Relaxed surfaces of VCoP (Pnma)

Miller indices refer to the conventional cell with roughly a = 5.9 Å, b = 3.5 Å, c = 6.7 Å. A slab's termination, or an adsorbate's site, needn't be the most stable one. Unless it was free, the lattice is the bulk crystal's, which may come from another functional.

A (210) slab (16 Co, 16 P and 16 V atoms), relaxed in RPBE:
48
Lattice="6.717 0 0 0 9.2207 0 0 0 22.6283" pbc="T T F"
P 2.53 2.234 7.263
P 0.829 6.845 7.262
V 1.256 4.408 7.654
V 2.101 9.019 7.654
Co 0.423 1.762 7.903
Co 2.936 6.372 7.902
Co 3.752 3.959 8.048
Co 6.324 8.569 8.048
V 4.529 1.334 8.422
P 5.87 3.502 8.379
V 5.547 5.945 8.422
P 4.205 8.112 8.379
P 0.814 0.343 9.591
P 2.545 4.954 9.59
V 2.199 2.47 9.747
V 1.16 7.08 9.747
Co 0.4 4.45 10.101
Co 2.959 9.061 10.102
Co 6.296 2.054 10.265
Co 3.78 6.665 10.265
V 4.529 4.021 10.595
V 5.547 8.631 10.595
P 4.187 1.56 10.823
P 5.888 6.17 10.822
P 0.829 3.05 11.806
P 2.53 7.661 11.806
V 1.17 0.589 12.033
V 2.188 5.2 12.033
Co 2.937 2.556 12.363
Co 0.421 7.166 12.363
Co 3.759 0.16 12.527
Co 6.317 4.77 12.527
V 5.557 2.141 12.881
V 4.518 6.751 12.881
P 4.173 4.267 13.037
P 5.903 8.877 13.038
P 2.511 1.109 14.249
V 1.17 3.276 14.207
P 0.847 5.719 14.249
V 2.189 7.886 14.207
Co 0.393 0.652 14.58
Co 2.965 5.262 14.58
Co 3.781 2.849 14.726
Co 6.294 7.459 14.726
V 4.615 0.202 14.974
V 5.46 4.813 14.975
P 5.889 2.376 15.366
P 4.187 6.986 15.366

A (210) slab with C added as an adsorbate (1 C, 16 Co, 16 P and 16 V atoms, net moment 0.6 μB), relaxed in RPBE with the first 24 atoms held:
49
Lattice="6.717 0 0 0 9.2207 0 0 0 22.6283" pbc="T T F"
P 2.53 2.234 6.013
P 0.829 6.845 6.012
V 1.256 4.408 6.404
V 2.101 9.019 6.404
Co 0.423 1.762 6.653
Co 2.936 6.372 6.652
Co 3.752 3.959 6.798
Co 6.324 8.569 6.798
P 5.87 3.502 7.129
P 4.205 8.112 7.129
V 4.529 1.334 7.172
V 5.547 5.945 7.172
P 0.814 0.343 8.341
P 2.545 4.954 8.34
V 2.199 2.47 8.497
V 1.16 7.08 8.497
Co 0.4 4.45 8.851
Co 2.959 9.061 8.852
Co 6.296 2.054 9.015
Co 3.78 6.665 9.015
V 4.529 4.021 9.345
V 5.547 8.631 9.345
P 4.187 1.56 9.573
P 5.888 6.17 9.572
P 2.528 7.664 10.549
P 0.829 3.051 10.575
V 1.17 0.604 10.777
V 2.201 5.201 10.791
Co 2.936 2.568 11.137
Co 0.417 7.179 11.101
Co 3.764 0.159 11.272
Co 6.329 4.765 11.281
V 4.522 6.75 11.62
V 5.569 2.166 11.655
P 4.178 4.281 11.804
P 5.905 8.905 11.771
P 0.827 5.796 12.945
P 2.516 1.094 12.958
V 2.191 7.882 12.952
V 1.125 3.315 13.104
Co 0.404 0.661 13.313
Co 2.951 5.281 13.439
Co 6.284 7.514 13.469
Co 3.695 2.885 13.578
V 4.622 0.252 13.73
V 5.507 4.848 13.72
P 4.193 7.052 14.107
P 5.857 2.353 14.154
C 2.454 3.861 14.429

A (210) slab with C added as an adsorbate (1 C, 16 Co, 16 P and 16 V atoms), relaxed in RPBE with the first 24 atoms held:
49
Lattice="6.717 0 0 0 9.2207 0 0 0 22.6283" pbc="T T F"
P 2.53 2.234 6.013
P 0.829 6.845 6.012
V 1.256 4.408 6.404
V 2.101 9.019 6.404
Co 0.423 1.762 6.653
Co 2.936 6.372 6.652
Co 3.752 3.959 6.798
Co 6.324 8.569 6.798
P 5.87 3.502 7.129
P 4.205 8.112 7.129
V 4.529 1.334 7.172
V 5.547 5.945 7.172
P 0.814 0.343 8.341
P 2.545 4.954 8.34
V 2.199 2.47 8.497
V 1.16 7.08 8.497
Co 0.4 4.45 8.851
Co 2.959 9.061 8.852
Co 6.296 2.054 9.015
Co 3.78 6.665 9.015
V 4.529 4.021 9.345
V 5.547 8.631 9.345
P 4.187 1.56 9.573
P 5.888 6.17 9.572
P 0.835 3.053 10.547
P 2.535 7.658 10.541
V 1.173 0.599 10.77
V 2.197 5.193 10.78
Co 2.951 2.57 11.121
Co 0.415 7.156 11.079
Co 3.762 0.17 11.265
Co 6.304 4.766 11.275
V 5.563 2.146 11.646
V 4.502 6.816 11.735
P 4.164 4.301 11.833
P 5.922 8.868 11.797
V 1.151 3.212 12.944
P 0.915 5.674 12.94
V 2.102 7.942 12.905
P 2.522 1.108 12.997
Co 0.382 0.653 13.332
Co 3.062 5.405 13.392
Co 3.785 2.841 13.491
Co 6.434 7.425 13.486
V 5.609 4.673 13.743
V 4.545 9.174 13.721
C 3.623 7.246 13.777
P 5.864 2.292 14.151
P 4.905 6.737 14.932

A (210) slab with O added as an adsorbate (16 Co, 1 O, 16 P and 16 V atoms, net moment 3.3 μB), relaxed in RPBE with the first 24 atoms held:
49
Lattice="6.717 0 0 0 9.2207 0 0 0 22.6283" pbc="T T F"
P 2.53 2.234 6.013
P 0.829 6.845 6.012
V 1.256 4.408 6.404
V 2.101 9.019 6.404
Co 0.423 1.762 6.653
Co 2.936 6.372 6.652
Co 3.752 3.959 6.798
Co 6.324 8.569 6.798
P 5.87 3.502 7.129
P 4.205 8.112 7.129
V 4.529 1.334 7.172
V 5.547 5.945 7.172
P 0.814 0.343 8.341
P 2.545 4.954 8.34
V 2.199 2.47 8.497
V 1.16 7.08 8.497
Co 0.4 4.45 8.851
Co 2.959 9.061 8.852
Co 6.296 2.054 9.015
Co 3.78 6.665 9.015
V 4.529 4.021 9.345
V 5.547 8.631 9.345
P 4.187 1.56 9.573
P 5.888 6.17 9.572
P 0.827 3.057 10.558
P 2.524 7.655 10.556
V 1.177 0.592 10.779
V 2.185 5.193 10.797
Co 2.947 2.573 11.112
Co 0.413 7.158 11.114
Co 3.755 0.155 11.269
Co 6.3 4.775 11.291
V 5.555 2.126 11.608
V 4.522 6.741 11.614
P 4.192 4.292 11.843
P 5.91 8.878 11.778
P 2.53 1.132 12.984
V 1.184 3.267 12.954
P 0.817 5.705 13.022
V 2.147 7.909 12.95
Co 0.422 0.638 13.321
Co 2.986 5.297 13.372
Co 3.806 2.882 13.48
Co 6.282 7.48 13.476
V 4.623 0.25 13.706
P 5.905 2.358 14.058
P 4.135 7.081 14.058
V 5.52 4.845 14.204
O 5.701 4.972 15.786

A (210) slab with O added as an adsorbate (16 Co, 1 O, 16 P and 16 V atoms, net moment 2.2 μB), relaxed in RPBE with the first 24 atoms held:
49
Lattice="6.717 0 0 0 9.2207 0 0 0 22.6283" pbc="T T F"
P 2.53 2.234 6.013
P 0.829 6.845 6.012
V 1.256 4.408 6.404
V 2.101 9.019 6.404
Co 0.423 1.762 6.653
Co 2.936 6.372 6.652
Co 3.752 3.959 6.798
Co 6.324 8.569 6.798
P 5.87 3.502 7.129
P 4.205 8.112 7.129
V 4.529 1.334 7.172
V 5.547 5.945 7.172
P 0.814 0.343 8.341
P 2.545 4.954 8.34
V 2.199 2.47 8.497
V 1.16 7.08 8.497
Co 0.4 4.45 8.851
Co 2.959 9.061 8.852
Co 6.296 2.054 9.015
Co 3.78 6.665 9.015
V 4.529 4.021 9.345
V 5.547 8.631 9.345
P 4.187 1.56 9.573
P 5.888 6.17 9.572
P 0.818 3.041 10.58
P 2.532 7.657 10.551
V 1.174 0.592 10.767
V 2.202 5.185 10.793
Co 2.922 2.561 11.136
Co 0.418 7.177 11.103
Co 3.772 0.155 11.267
Co 6.337 4.764 11.282
V 5.546 2.158 11.642
V 4.513 6.733 11.638
P 4.186 4.269 11.803
P 5.914 8.906 11.778
P 2.525 1.089 12.947
P 0.838 5.805 12.936
V 2.21 7.882 12.952
V 1.235 3.343 13.161
Co 0.41 0.692 13.326
Co 2.963 5.267 13.413
Co 3.738 2.876 13.549
Co 6.292 7.518 13.477
V 4.628 0.234 13.725
V 5.515 4.87 13.724
P 5.889 2.398 14.118
P 4.2 7.033 14.115
O 2.35 3.8 14.54

A (210) slab with O added as an adsorbate (16 Co, 1 O, 16 P and 16 V atoms, net moment 2.7 μB), relaxed in RPBE with the first 24 atoms held:
49
Lattice="6.717 0 0 0 9.2207 0 0 0 22.6283" pbc="T T F"
P 2.53 2.234 6.013
P 0.829 6.845 6.012
V 1.256 4.408 6.404
V 2.101 9.019 6.404
Co 0.423 1.762 6.653
Co 2.936 6.372 6.652
Co 3.752 3.959 6.798
Co 6.324 8.569 6.798
P 5.87 3.502 7.129
P 4.205 8.112 7.129
V 4.529 1.334 7.172
V 5.547 5.945 7.172
P 0.814 0.343 8.341
P 2.545 4.954 8.34
V 2.199 2.47 8.497
V 1.16 7.08 8.497
Co 0.4 4.45 8.851
Co 2.959 9.061 8.852
Co 6.296 2.054 9.015
Co 3.78 6.665 9.015
V 4.529 4.021 9.345
V 5.547 8.631 9.345
P 4.187 1.56 9.573
P 5.888 6.17 9.572
P 0.829 3.058 10.559
P 2.522 7.66 10.552
V 1.18 0.585 10.774
V 2.188 5.203 10.806
Co 2.941 2.564 11.134
Co 0.414 7.163 11.106
Co 3.762 0.159 11.271
Co 6.305 4.777 11.287
V 5.56 2.145 11.634
V 4.497 6.746 11.64
P 4.179 4.301 11.779
P 5.905 8.879 11.767
V 2.175 7.898 12.946
P 2.53 1.14 12.98
V 1.111 3.272 12.958
P 0.831 5.714 13.015
Co 0.432 0.611 13.293
Co 2.971 5.304 13.445
Co 3.765 2.928 13.506
Co 6.281 7.46 13.464
V 4.643 0.295 13.701
V 5.364 4.848 13.847
P 5.942 2.32 14.09
P 4.165 7.156 14.078
O 3.867 4.296 14.832
